Relaxed crystal structures

Mn3Ni5 (Cmmm), relaxed in r2SCAN:
{"group": "Cmmm", "cell": {"a": 7.121, "b": 7.219, "c": 3.577}, "sites": [["Mn", "2a", 0, 0, 0], ["Mn", "4j", 0, 0.2573, 0.5], ["Ni", "2b", 0.5, 0, 0], ["Ni", "4e", 0.25, 0.25, 0], ["Ni", "4h", 0.2513, 0, 0.5]]}

MnNi7 (P4/mmm), relaxed in r2SCAN:
{"group": "P4/mmm", "cell": {"a": 3.51, "c": 7.05}, "sites": [["Mn", "1a", 0, 0, 0], ["Ni", "1b", 0, 0, 0.5], ["Ni", "1c", 0.5, 0.5, 0], ["Ni", "1d", 0.5, 0.5, 0.5], ["Ni", "4i", 0, 0.5, 0.2561]]}
